Relaxed structures from a DFT study of a Si vacancy near the interface of Si3N4 on Si(001)

They can include metastable forms and reference structures, such as a clean host or a free molecule. Learned potentials proposed many of the starting structures, and made any amorphous part.

A periodic cell (H36N144Si325, charge -1, net moment 1 μB), relaxed in HSE06:
505
Lattice="11.5491 11.5491 0 -11.5491 11.5491 0 0.5542 0.4135 28.1478" pbc="T T T"
Si -5.001 8.953 0.021
N -4.563 15.122 0.007
N -4.983 10.641 0.125
N 6.896 15.093 0.06
N -0.071 16.55 0.123
N 6.637 10.69 0.198
H 0.166 17.528 0.227
N -0.026 4.727 0.341
Si 6.793 9.048 0.526
N 4.053 15.476 0.477
H 0.415 5.587 0.639
N -7.376 11.749 0.574
N 4.146 11.689 0.563
N -7.352 15.49 0.679
Si -1.826 12.009 0.8
Si 9.748 11.964 0.757
Si -1.784 19.976 0.94
Si -1.839 8.478 0.975
Si -1.578 16.128 0.968
Si -1.63 4.508 1.051
Si -9.022 11.455 1.109
H 2.197 6.536 1.18
Si 2.562 11.35 1.232
Si 2.512 14.949 1.158
Si 5.657 15.375 1.225
Si -5.675 15.442 1.266
Si -5.882 11.442 1.412
Si 5.633 11.441 1.436
Si 2.827 19.284 1.352
Si 1.566 2.013 1.526
Si 5.141 7.909 1.473
Si -6.332 7.863 1.563
Si 3.168 3.514 2.044
Si -1.748 2.343 2.222
Si -1.535 13.938 2.203
Si -1.759 6.423 2.366
Si 9.641 10.19 2.448
Si 2.154 17.203 2.364
Si -1.738 17.948 2.38
Si -5.645 5.843 2.513
Si -1.897 10.225 2.496
Si -5.567 17.515 2.497
Si 2.187 6.988 2.604
Si -9.376 9.672 2.584
Si -5.405 13.517 2.564
Si 5.937 13.499 2.596
Si 2.155 9.454 2.688
Si 2.283 13.254 2.705
Si -5.812 9.716 2.935
Si 5.733 9.689 2.94
Si 0.181 2.229 3.545
Si 0.195 6.276 3.728
Si -3.415 13.746 3.747
Si 7.957 13.726 3.747
Si 0.218 17.639 3.708
Si 0.104 21.471 3.743
Si -3.655 6.097 3.77
Si 0.106 9.96 3.826
Si 0.236 13.729 3.782
Si -7.341 13.823 3.849
Si -3.623 17.67 3.8
Si 4.034 6.047 3.855
Si 3.987 17.384 3.896
Si -3.708 9.899 3.964
Si 7.839 9.904 3.956
Si 4.121 13.531 4.079
Si -7.702 9.831 4.2
Si 3.873 9.819 4.259
Si 0.26 4.187 4.949
Si 0.189 0.337 5.064
Si -3.608 4.123 5.106
Si -3.585 15.687 5.119
Si 0.207 15.695 5.109
Si 0.187 19.524 5.135
Si -3.689 7.936 5.247
Si 0.111 8.047 5.242
Si 0.156 11.845 5.229
Si -3.632 11.874 5.233
Si 7.901 11.857 5.244
Si 4.082 4.147 5.261
Si -7.591 7.788 5.309
Si 7.895 7.956 5.263
Si -7.61 11.902 5.27
Si 4.054 15.54 5.307
Si 4.04 7.839 5.414
Si 4.018 11.742 5.529
Si -1.65 4.118 6.428
Si 2.081 4.112 6.494
Si 9.859 11.817 6.545
Si -5.508 15.705 6.548
Si -1.696 15.657 6.523
Si -5.618 7.909 6.591
Si -1.775 7.937 6.62
Si 2.04 7.924 6.625
Si -1.742 11.787 6.636
Si -9.532 11.856 6.585
Si -5.607 11.872 6.56
Si 2.076 15.636 6.573
Si 6.035 15.636 6.558
Si -1.705 19.471 6.564
Si 2.035 19.459 6.606
Si 6.004 7.931 6.669
Si 2.017 11.809 6.709
Si 6.029 11.788 6.709
Si -1.702 2.227 7.872
Si 2.049 2.23 7.927
Si -5.577 5.993 7.949
Si -1.721 5.978 7.916
Si 2.061 5.988 7.937
Si -9.466 9.867 7.913
Si -5.611 9.876 7.899
Si 9.843 9.855 7.925
Si -5.587 13.785 7.93
Si -1.734 13.76 7.935
Si -1.715 17.552 7.939
Si 6.006 6.008 7.99
Si -1.758 9.843 7.996
Si 2.074 9.828 7.999
Si 6.004 9.836 8.025
Si 2.048 13.76 8.001
Si 5.993 13.757 7.985
Si 2.065 17.543 7.958
Si 0.16 2.211 9.316
Si -3.652 5.987 9.294
Si 0.174 5.979 9.325
Si 4.017 6.004 9.274
Si -7.533 9.845 9.269
Si -3.71 9.831 9.317
Si 4.029 9.824 9.324
Si 7.932 9.815 9.348
Si -7.543 13.764 9.26
Si -3.66 13.762 9.296
Si 4.021 13.752 9.301
Si 7.941 13.761 9.294
Si 0.177 17.533 9.341
Si -3.631 17.552 9.332
Si 4.018 17.555 9.282
Si 0.197 21.369 9.323
Si 0.169 9.797 9.372
Si 0.143 13.748 9.361
Si 0.181 0.238 10.609
Si -7.531 11.795 10.572
Si -3.674 11.801 10.601
Si 0.171 11.774 10.642
Si 4.025 11.783 10.607
Si 7.917 11.802 10.605
Si -3.661 4.113 10.709
Si 0.178 4.106 10.729
Si 4.001 4.116 10.668
Si -7.532 7.908 10.674
Si -3.688 7.879 10.702
Si 0.18 7.857 10.746
Si 4.019 7.885 10.701
Si 7.897 7.88 10.742
Si -3.668 15.66 10.718
Si 0.172 15.658 10.748
Si 4.005 15.667 10.681
Si 0.192 19.431 10.728
Si -9.437 11.8 11.945
Si -5.61 11.82 11.92
Si 5.965 11.813 11.921
Si -1.76 11.715 11.964
Si 9.819 11.722 11.966
Si 2.111 11.789 11.969
Si -5.637 15.671 12.04
Si 5.922 15.667 12.04
Si -1.743 4.111 12.08
Si 2.116 4.116 12.09
Si -1.764 7.829 12.088
Si -5.63 7.868 12.08
Si 2.122 7.861 12.123
Si 5.93 7.866 12.094
Si -1.75 15.652 12.094
Si 2.117 15.662 12.097
Si -1.733 19.379 12.106
Si 2.127 19.423 12.107
Si -1.756 9.793 13.349
Si -5.57 9.905 13.265
Si 2.079 9.882 13.335
Si 5.983 9.903 13.275
Si -1.744 13.641 13.276
Si -5.67 13.714 13.318
Si 5.888 13.709 13.316
Si 9.817 13.652 13.269
Si 2.079 21.445 13.316
Si 2.15 2.14 13.35
Si 9.802 9.8 13.354
Si 2.148 13.685 13.359
Si 5.884 17.497 13.55
Si 5.885 5.944 13.559
Si -1.75 5.956 13.58
Si 2.141 5.959 13.602
Si -1.745 17.501 13.59
Si 2.143 17.515 13.592
Si -3.699 13.597 14.536
Si 7.861 13.597 14.527
Si 0.186 2.053 14.596
Si -7.501 10.04 14.562
Si 4.052 10.03 14.578
Si 0.18 13.588 14.598
Si -3.688 9.763 14.674
Si 0.158 9.794 14.713
Si 7.865 9.76 14.678
Si 0.167 21.353 14.705
Si -7.526 13.764 14.796
Si 4.028 13.757 14.794
Si -3.737 5.868 14.914
Si -3.736 17.414 14.923
Si 0.209 5.945 14.982
Si 0.215 17.488 14.979
Si 4.026 5.941 15.115
Si 4.027 17.493 15.104
Si -3.703 11.741 15.924
Si 7.849 11.743 15.918
Si -7.435 8.235 15.962
Si 4.116 8.227 15.986
Si 0.097 11.735 16.023
Si 11.645 11.746 16.014
Si 0.171 3.811 16.106
Si -3.776 7.888 16.143
Si -7.539 11.841 16.121
Si 4.011 11.837 16.127
Si -3.694 15.306 16.096
Si 7.865 15.309 16.082
Si 0.167 15.35 16.102
Si 7.764 7.885 16.151
Si 0.289 7.991 16.249
Si 0.288 19.544 16.23
Si -7.558 15.367 16.582
Si 3.994 15.365 16.573
H -1.932 9.813 17.137
H 9.618 9.816 17.116
Si -1.752 3.161 17.284
Si -1.806 8.322 17.31
Si -1.863 12.23 17.284
Si 9.687 12.237 17.278
Si -1.756 14.703 17.286
Si -1.805 19.874 17.291
Si 2.357 8.67 17.418
Si -5.528 11.709 17.385
Si 6.028 11.712 17.382
Si -9.56 11.791 17.396
Si 1.994 11.778 17.408
Si 2.351 20.228 17.386
Si -5.651 8.534 17.457
Si 5.896 8.532 17.484
Si 6.167 14.772 17.647
Si 1.809 3.314 17.745
Si -5.396 14.771 17.666
Si 1.808 14.851 17.733
N -5.471 10.136 18.165
N 6.087 10.143 18.168
N -9.443 10.243 18.244
N 2.117 10.238 18.27
N 1.626 1.641 18.477
N -5.29 13.101 18.461
N 6.275 13.108 18.451
N 1.635 13.183 18.48
N 2.766 18.972 18.529
N 2.773 7.425 18.575
N -5.911 7.374 18.725
H -5.178 6.676 18.802
N 5.634 7.394 18.776
N -1.741 3.987 18.878
H 6.398 6.742 18.911
H 0.045 7.193 18.9
H -4.734 10.099 18.878
H 6.824 10.11 18.88
N -1.746 15.524 18.881
N 6.65 15.882 18.947
N 1.331 16.056 18.942
H 0.036 18.728 18.86
N 1.339 4.512 18.964
N -4.912 15.869 18.974
N -0.4 9.869 19.435
Si -1.602 11.135 19.397
Si 9.935 11.133 19.386
N 4.015 16.633 19.43
Si 4.168 18.368 19.401
N -0.414 21.416 19.419
N 4.015 5.082 19.469
Si 4.173 6.817 19.457
Si 1.352 18.866 19.517
Si 1.359 7.324 19.564
Si -1.708 8.698 19.624
Si -1.724 20.242 19.601
Si -3.323 4.058 19.675
Si -3.329 15.585 19.679
Si -0.217 4.226 19.772
Si 1.258 10.133 19.806
Si -0.22 15.774 19.768
Si 1.245 21.682 19.776
Si 0.787 1.35 20.045
Si 0.799 12.902 20.049
N -2.772 10.058 20.132
N 8.76 10.052 20.104
N -0.858 12.403 20.208
N 10.679 12.394 20.213
Si -5.146 13.225 20.224
Si 6.409 13.237 20.215
Si -6.184 15.838 20.233
Si 5.369 15.842 20.192
Si 2.468 4.876 20.297
Si 2.468 16.426 20.262
H -1.479 13.176 20.417
H 10.06 13.169 20.423
N 1.631 20.262 20.532
N 1.64 8.718 20.58
N -3.724 14.135 20.613
N 7.818 14.166 20.611
N 0.503 2.901 20.668
N -6.451 14.236 20.725
N 5.102 14.249 20.707
N 0.519 14.458 20.662
N 1.734 6.315 20.839
N -9.949 11.515 20.788
N 1.603 11.522 20.811
N 1.732 17.863 20.797
H -7.541 10.228 20.873
H 4.002 10.247 20.867
N -2.225 7.745 20.996
H -5.384 8.66 21.025
H 6.117 8.677 20.995
N -2.265 19.277 20.955
N -3.153 5.038 21.089
N -3.164 16.557 21.092
N 4.146 7.125 21.239
N 4.144 18.701 21.174
N -0.599 5.04 21.28
N -0.607 16.585 21.278
N -5.566 12.09 21.506
N 5.986 12.103 21.492
Si 2.565 19.246 21.516
H -5.029 5.781 21.605
Si 2.572 7.693 21.568
Si -3.172 9.199 21.61
Si 8.341 9.185 21.575
Si -1.946 6.131 21.695
N -4.901 9.211 21.731
N 6.618 9.219 21.694
N -5.791 16.619 21.724
N 5.779 16.647 21.662
H -5.055 17.31 21.69
Si -1.971 17.673 21.681
N 3.069 4.343 21.849
N 3.088 15.911 21.812
N -7.556 10.367 21.883
N 3.993 10.379 21.878
Si -3.236 15.093 21.995
Si 8.303 15.125 21.993
Si -0.307 3.463 22.055
Si -0.293 15.007 22.051
Si -8.905 11.434 22.222
Si 2.663 11.451 22.238
Si -6.675 13.31 22.171
Si 4.89 13.326 22.161
Si 4.28 17.237 22.211
Si 4.255 5.649 22.296
Si -5.843 10.549 22.29
Si 5.704 10.561 22.286
N -1.773 2.743 22.368
N -8.391 13.085 22.373
N 3.177 13.104 22.362
N -1.751 14.274 22.368
H 0.097 8.665 22.527
H 0.001 20.23 22.482
H 10.926 11.548 22.733
H -0.514 11.545 22.809
Si 2.511 14.634 22.836
Si 2.486 3.065 22.863
N -0.287 19.437 23.041
N -0.212 7.89 23.1
N 2.387 19.558 23.107
N 0.804 3.04 23.236
N 2.412 8.011 23.16
N -2.553 9.507 23.239
N 8.941 9.491 23.2
N 0.83 14.561 23.222
N -2.271 6.396 23.421
N -2.333 17.937 23.395
N 10.818 11.474 23.741
N -3.539 15.293 23.701
N 8.001 15.333 23.702
Si -1.713 8.048 23.847
N -9.511 10.756 23.755
N 2.105 10.8 23.804
N -0.645 11.503 23.817
N 8.201 12.463 23.843
N -6.116 13.533 23.826
N 5.443 13.556 23.819
Si -1.784 19.583 23.824
N -3.316 12.45 23.86
Si -2.422 13.916 23.897
Si 9.095 13.921 23.889
N 4.225 17.467 23.919
Si 1.072 18.912 23.918
N 4.18 5.819 24.019
Si 1.129 7.371 24.018
N -5.494 10.78 24.002
N 6.047 10.797 23.986
N 1.357 17.28 24.106
Si -2.303 11.047 24.189
Si 9.17 11.023 24.155
N 1.36 5.741 24.297
H 4.435 7.863 24.261
Si 2.693 9.213 24.336
H 4.396 19.438 24.274
Si 2.624 20.741 24.298
N 3.053 3.425 24.419
Si -4.954 12.389 24.443
Si 6.578 12.391 24.449
N 3.091 15.042 24.378
Si -3.149 5.295 24.483
Si -3.185 16.823 24.468
H 0.617 16.765 24.573
N -7.282 8.808 24.689
N 4.323 8.78 24.676
Si 0.707 22.982 24.694
H 0.595 5.264 24.769
Si 0.814 11.505 24.777
Si 0.46 14.253 24.85
Si 2.837 16.714 24.75
Si 0.421 2.68 24.851
Si 2.808 5.068 24.9
N -4.501 6.259 24.899
N -4.567 17.69 24.92
Si 5.499 17.154 25.024
N -1.288 2.481 25.06
Si 5.456 5.489 25.119
N -1.25 14.035 25.065
Si -7.108 14.24 25.102
Si 4.472 14.302 25.077
Si -5.994 9.724 25.283
Si 5.629 9.68 25.267
N 1.352 19.932 25.296
N 1.26 1.348 25.417
N 1.427 8.425 25.366
N 1.316 12.994 25.543
N -1.531 19.887 25.542
N -1.442 8.373 25.569
N 8.735 10.77 25.816
N 5.236 15.654 25.796
N -2.732 10.811 25.861
N -6.341 15.54 25.901
N 0.423 15.582 25.925
N 0.402 3.961 25.996
N -2.411 4.866 26.009
N 6.977 8.71 26.024
N -2.378 16.441 25.968
N 0.329 10.697 26.149
N 0.21 22.19 26.079
N -4.966 12.52 26.183
N 6.586 12.532 26.196
Si -1.229 15.249 26.24
Si 0.027 20.511 26.208
Si -1.264 3.656 26.27
N -4.556 8.807 26.277
Si 0.122 9.023 26.279
Si 8.675 9.15 26.314
N -7.662 13.129 26.287
N 3.942 13.22 26.314
Si -4.768 7.042 26.449
Si 6.715 7.039 26.425
Si -2.722 9.202 26.361
N 4.811 10.506 26.503
N 2.828 16.852 26.489
N 5.166 6.379 26.642
N -6.739 10.495 26.573
N 5.203 18.035 26.571
N 2.816 5.024 26.679
Si -9.299 12.971 26.82
H -7.559 10.03 26.933
Si -3.532 11.924 27.033
Si 8.026 11.897 27.006
Si -6.486 12.115 27.007
Si 5.052 12.104 26.985
Si 2.333 13.21 26.955
H 4.292 9.892 27.115
Si 4.45 16.581 27.075
Si 4.461 4.913 27.229
Si 1.449 16.075 27.173
Si 1.419 4.249 27.335
H -1.323 14.8 27.628
Si -2.884 16.696 27.627
N -3.739 18.152 27.636
H -1.404 3.237 27.664
Si -2.922 5.084 27.685
N -3.738 6.572 27.693
Si 0.44 11.057 27.827
N -9.422 11.527 27.806
N 9.135 12.818 27.795
Si 0.463 22.479 27.762
N -2.502 12.867 27.898
N 2.097 14.684 27.946
N 1.746 2.669 27.951
N 8.89 9.011 28.044
N 0.047 9.252 28.04
N 2.04 11.825 28.009
N 0.083 20.696 27.979
H -3.165 7.318 28.077
N -2.716 8.997 28.07
H 7.745 14.532 28.12
H -3.671 14.567 28.12
H -3.234 18.91 28.075
H 3.005 19.869 28.07
